Relaxed structures: P-3m1 PtTe2(0001) on P63/mmc MnAs(10-11)

7 cells of PtTe2(0001) on 4 of MnAs(10-11), with [1-100] along [2-1-1-3]; the film is strained by +2.7% and −3.9% in the plane and +1.6% along its normal. The learned potential PET-MAD placed the film on the substrate, for up to three pairs of terminations. DFT then relaxed up to 6 Å on each side of the interface, with the rest of the substrate held and the rest of the film rigid, and the same atoms of each slab alone.

The interface (40 As, 40 Mn, 21 Pt and 42 Te atoms), relaxed in r2SCAN+rVV10:
143
Lattice="1.868 6.5419 0 -13.076 6.5419 0 0 0 43.2" pbc="T T F"
As 0 0.843 7.564
As -9.34 7.385 7.564
As -5.604 7.385 7.564
As -1.868 7.385 7.564
Mn -1.868 2.612 7.798
Mn -11.208 9.154 7.798
Mn -7.472 9.154 7.798
Mn -3.736 9.154 7.798
As -7.472 4.381 8.033
As -3.736 4.381 8.033
As 0 4.381 8.033
As -9.34 10.923 8.033
Mn -11.208 6.683 9.204
Mn -7.472 6.683 9.204
Mn -3.736 6.683 9.204
Mn 0 6.683 9.204
As -1.868 2.443 10.376
As -11.208 8.985 10.376
As -7.472 8.985 10.376
As -3.736 8.985 10.376
Mn -7.472 4.212 10.61
Mn -3.736 4.212 10.61
Mn 0 4.212 10.61
Mn -9.34 10.754 10.61
As -9.34 5.981 10.845
As -5.604 5.981 10.845
As -1.868 5.981 10.845
As -11.208 12.523 10.845
Mn 0 1.741 12.016
Mn -9.34 8.283 12.016
Mn -5.604 8.283 12.016
Mn -1.868 8.283 12.016
As -7.472 4.044 13.188
As -3.736 4.044 13.188
As 0 4.044 13.188
As -9.34 10.585 13.188
Mn -9.34 5.812 13.422
Mn -5.604 5.812 13.422
Mn -1.868 5.812 13.422
Mn -11.208 12.354 13.422
As -1.868 1.039 13.657
As -11.208 7.581 13.657
As -7.472 7.581 13.657
As -3.736 7.581 13.657
Mn -5.604 3.341 14.829
Mn -1.868 3.341 14.829
Mn -11.208 9.883 14.829
Mn -7.472 9.883 14.829
As -9.357 5.629 16.012
As -5.616 5.62 15.999
As -1.846 5.629 16.009
As -11.19 12.177 16.026
Mn -7.486 7.398 16.221
Mn -3.734 7.39 16.183
Mn 0.027 7.418 16.241
Mn -11.205 7.427 16.282
As -3.731 2.621 16.403
As -5.612 9.169 16.389
As 0.012 2.655 16.488
As -9.343 9.2 16.468
Mn -7.492 4.905 17.611
Mn -3.734 4.91 17.602
Mn 0.025 4.956 17.668
Mn -9.329 11.491 17.677
As -3.805 7.269 18.71
As -7.531 7.223 18.799
As 0.014 7.291 18.832
Mn -3.726 2.457 18.935
As -11.188 7.232 18.928
Mn -5.666 8.967 18.91
Mn 0.054 2.501 19.103
Mn -9.371 9.008 19.069
As -5.616 4.058 19.207
As -1.862 4.163 19.246
As -7.469 10.68 19.293
As -11.19 10.806 19.337
Mn -5.687 6.284 20.194
Mn -2.015 6.424 20.169
Mn -9.259 6.313 20.512
Mn 1.81 6.529 20.522
Te 0.618 2.565 22.145
Te -7.253 4.595 22.204
Te -8.38 8.328 22.176
Te -9.447 11.918 22.241
Te -3.327 3.511 22.296
Te -0.445 6.255 22.302
Te -4.353 7.288 22.298
Pt -9.001 6.083 23.641
Pt 0.075 0.399 23.671
Pt -1.052 4.076 23.689
Pt -5.012 5.097 23.713
Pt -6.068 8.869 23.675
Pt -10.113 9.734 23.654
Pt -2.049 7.889 23.767
Te 1.257 4.713 25.032
Te -6.74 6.666 25.034
Te -10.732 7.568 25.03
Te -7.783 10.408 25.017
Te -1.627 1.908 25.075
Te -5.667 2.909 25.07
Te -2.733 5.658 25.097
Te 0.509 2.514 27.629
Te -3.494 3.449 27.629
Te -7.497 4.383 27.629
Te -0.559 6.253 27.629
Te -4.562 7.187 27.629
Te -8.565 8.122 27.629
Te -9.632 11.86 27.629
Pt -0.145 0.318 29.011
Pt -1.212 4.056 29.011
Pt -5.215 4.991 29.011
Pt -9.218 5.926 29.011
Pt -2.28 7.795 29.011
Pt -6.283 8.729 29.011
Pt -10.286 9.664 29.011
Te -1.866 1.86 30.393
Te 1.07 4.664 30.393
Te -2.933 5.599 30.393
Te -6.936 6.533 30.393
Te -10.939 7.468 30.393
Te -4.001 9.337 30.393
Te -8.003 10.271 30.393
Te 0.303 2.419 33.068
Te -3.7 3.353 33.068
Te -7.703 4.288 33.068
Te -0.765 6.157 33.068
Te -4.768 7.092 33.068
Te -8.771 8.026 33.068
Te -9.838 11.764 33.068
Pt -0.36 0.216 34.443
Pt -1.428 3.954 34.443
Pt -5.431 4.889 34.443
Pt -9.434 5.824 34.443
Pt -2.495 7.693 34.443
Pt -6.498 8.627 34.443
Pt -10.501 9.562 34.443
Te -2.095 1.749 35.842
Te 0.84 4.552 35.842
Te -3.163 5.487 35.842
Te -7.165 6.422 35.842
Te -11.168 7.356 35.842
Te -4.23 9.225 35.842
Te -8.233 10.16 35.842

The strained slab of P-3m1 PtTe2(0001) alone (21 Pt and 42 Te atoms), relaxed in r2SCAN+rVV10:
63
Lattice="1.868 6.5419 0 -13.076 6.5419 0 0 0 26.88" pbc="T T F"
Te 0.742 2.604 6.635
Te -3.26 3.538 6.635
Te -7.263 4.473 6.636
Te -0.325 6.342 6.635
Te -4.328 7.276 6.635
Te -8.331 8.211 6.636
Te -9.399 11.949 6.636
Pt 0.086 0.402 8.033
Pt -0.981 4.141 8.033
Pt -4.984 5.074 8.033
Pt -8.987 6.009 8.033
Pt -2.049 7.878 8.033
Pt -6.052 8.812 8.033
Pt -10.055 9.747 8.033
Te -1.64 1.939 9.388
Te -5.643 2.873 9.389
Te 1.295 4.742 9.388
Te -2.708 5.677 9.389
Te -6.71 6.611 9.388
Te -10.713 7.546 9.389
Te -7.778 10.349 9.388
Te 0.538 2.502 12.061
Te -3.464 3.436 12.061
Te -7.467 4.371 12.061
Te -0.529 6.24 12.061
Te -4.532 7.174 12.061
Te -8.535 8.109 12.061
Te -9.602 11.847 12.061
Pt -0.115 0.305 13.443
Pt -1.183 4.044 13.443
Pt -5.186 4.978 13.443
Pt -9.188 5.913 13.443
Pt -2.25 7.782 13.443
Pt -6.253 8.716 13.443
Pt -10.256 9.651 13.443
Te -1.836 1.847 14.826
Te 1.099 4.651 14.826
Te -2.903 5.586 14.826
Te -6.906 6.52 14.826
Te -10.909 7.455 14.826
Te -3.971 9.324 14.826
Te -7.974 10.259 14.826
Te 0.332 2.406 17.5
Te -3.671 3.341 17.5
Te -7.673 4.275 17.5
Te -0.735 6.144 17.5
Te -4.738 7.079 17.5
Te -8.741 8.014 17.5
Te -9.808 11.752 17.5
Pt -0.331 0.203 18.875
Pt -1.398 3.942 18.875
Pt -5.401 4.876 18.875
Pt -9.404 5.811 18.875
Pt -2.466 7.68 18.875
Pt -6.468 8.614 18.875
Pt -10.471 9.549 18.875
Te -2.066 1.736 20.274
Te 0.87 4.54 20.274
Te -3.133 5.474 20.274
Te -7.136 6.409 20.274
Te -11.139 7.343 20.274
Te -4.2 9.213 20.274
Te -8.203 10.147 20.274

The interface (40 As, 40 Mn, 21 Pt and 42 Te atoms), relaxed in r2SCAN+rVV10:
143
Lattice="1.868 6.5419 0 -13.076 6.5419 0 0 0 43.2" pbc="T T F"
Mn -9.34 5.083 7.137
Mn -5.604 5.083 7.137
Mn -1.868 5.083 7.137
Mn -11.208 11.625 7.137
As 0 0.843 8.309
As -9.34 7.385 8.309
As -5.604 7.385 8.309
As -1.868 7.385 8.309
Mn -1.868 2.612 8.543
Mn -11.208 9.154 8.543
Mn -7.472 9.154 8.543
Mn -3.736 9.154 8.543
As -7.472 4.381 8.777
As -3.736 4.381 8.777
As 0 4.381 8.777
As -9.34 10.923 8.777
Mn -11.208 6.683 9.949
Mn -7.472 6.683 9.949
Mn -3.736 6.683 9.949
Mn 0 6.683 9.949
As -1.868 2.443 11.121
As -11.208 8.985 11.121
As -7.472 8.985 11.121
As -3.736 8.985 11.121
Mn -7.472 4.212 11.355
Mn -3.736 4.212 11.355
Mn 0 4.212 11.355
Mn -9.34 10.754 11.355
As -9.34 5.981 11.59
As -5.604 5.981 11.59
As -1.868 5.981 11.59
As -11.208 12.523 11.59
Mn 0 1.741 12.761
Mn -9.34 8.283 12.761
Mn -5.604 8.283 12.761
Mn -1.868 8.283 12.761
As -7.472 4.044 13.933
As -3.736 4.044 13.933
As 0 4.044 13.933
As -9.34 10.585 13.933
Mn -9.34 5.812 14.167
Mn -5.604 5.812 14.167
Mn -1.868 5.812 14.167
Mn -11.208 12.354 14.167
As -1.868 1.039 14.402
As -11.208 7.581 14.402
As -7.472 7.581 14.402
As -3.736 7.581 14.402
Mn -5.608 3.338 15.542
Mn -1.854 3.34 15.546
Mn -7.468 9.875 15.547
Mn -11.216 9.883 15.562
As -9.37 5.63 16.751
As -5.608 5.629 16.756
As -1.855 5.62 16.783
As -11.221 12.182 16.772
Mn -11.22 7.416 17
Mn -7.489 7.4 16.971
Mn -3.71 7.406 16.972
Mn -0.009 7.422 17.001
As -0.003 2.644 17.212
As -3.733 2.654 17.155
As -5.599 9.136 17.164
As -9.343 9.162 17.192
Mn -7.502 4.882 18.34
Mn -3.749 4.934 18.413
Mn -9.359 11.447 18.416
Mn 0.017 4.941 18.469
As -11.265 7.206 19.537
As -7.488 7.156 19.473
As -3.653 7.208 19.493
As 0.008 7.247 19.562
Mn -3.725 2.374 19.693
Mn -9.351 8.802 19.719
Mn -5.582 8.781 19.701
Mn -0.027 2.366 19.75
As -5.661 4.144 19.908
As -7.458 10.554 19.885
As -1.894 4.2 20
As -11.174 10.613 19.977
Te -1.295 6.538 22.439
Te -5.345 7.551 22.436
Te -0.23 2.78 22.507
Te -4.232 3.686 22.466
Te -8.247 4.738 22.504
Te -9.33 8.485 22.507
Te -10.381 12.199 22.453
Pt 0.441 5.029 23.849
Pt -3.571 5.962 23.807
Pt -2.495 2.175 23.898
Pt -7.586 6.961 23.881
Pt -11.574 7.852 23.916
Pt -4.646 9.698 23.883
Pt -8.651 10.682 23.88
Te -1.856 4.432 25.195
Te -5.86 5.387 25.195
Te -2.907 8.136 25.208
Te -0.744 0.655 25.252
Te -9.841 6.322 25.257
Te -6.914 9.152 25.261
Te -10.906 10.087 25.27
Te -0.043 2.95 27.862
Te -4.045 3.885 27.862
Te -8.048 4.819 27.862
Te -1.11 6.688 27.862
Te -5.113 7.623 27.862
Te -9.116 8.557 27.862
Te -10.183 12.296 27.862
Pt -2.324 2.342 29.244
Pt -6.327 3.277 29.244
Pt 0.611 5.146 29.244
Pt -3.392 6.081 29.244
Pt -7.395 7.015 29.244
Pt -11.397 7.95 29.244
Pt -8.462 10.753 29.244
Te -0.604 0.8 30.627
Te -1.671 4.538 30.627
Te -5.674 5.473 30.627
Te -9.677 6.408 30.627
Te -2.738 8.277 30.627
Te -6.741 9.211 30.627
Te -10.744 10.146 30.627
Te 0.163 3.045 33.301
Te -3.839 3.98 33.301
Te -7.842 4.915 33.301
Te -0.904 6.784 33.301
Te -4.907 7.718 33.301
Te -8.91 8.653 33.301
Te -9.977 12.391 33.301
Pt -2.109 2.445 34.676
Pt -6.112 3.379 34.676
Pt 0.827 5.248 34.676
Pt -3.176 6.183 34.676
Pt -7.179 7.117 34.676
Pt -11.182 8.052 34.676
Pt -8.247 10.856 34.676
Te -0.374 0.912 36.075
Te -1.442 4.65 36.075
Te -5.444 5.585 36.075
Te -9.447 6.519 36.075
Te -2.509 8.388 36.075
Te -6.512 9.323 36.075
Te -10.515 10.258 36.075
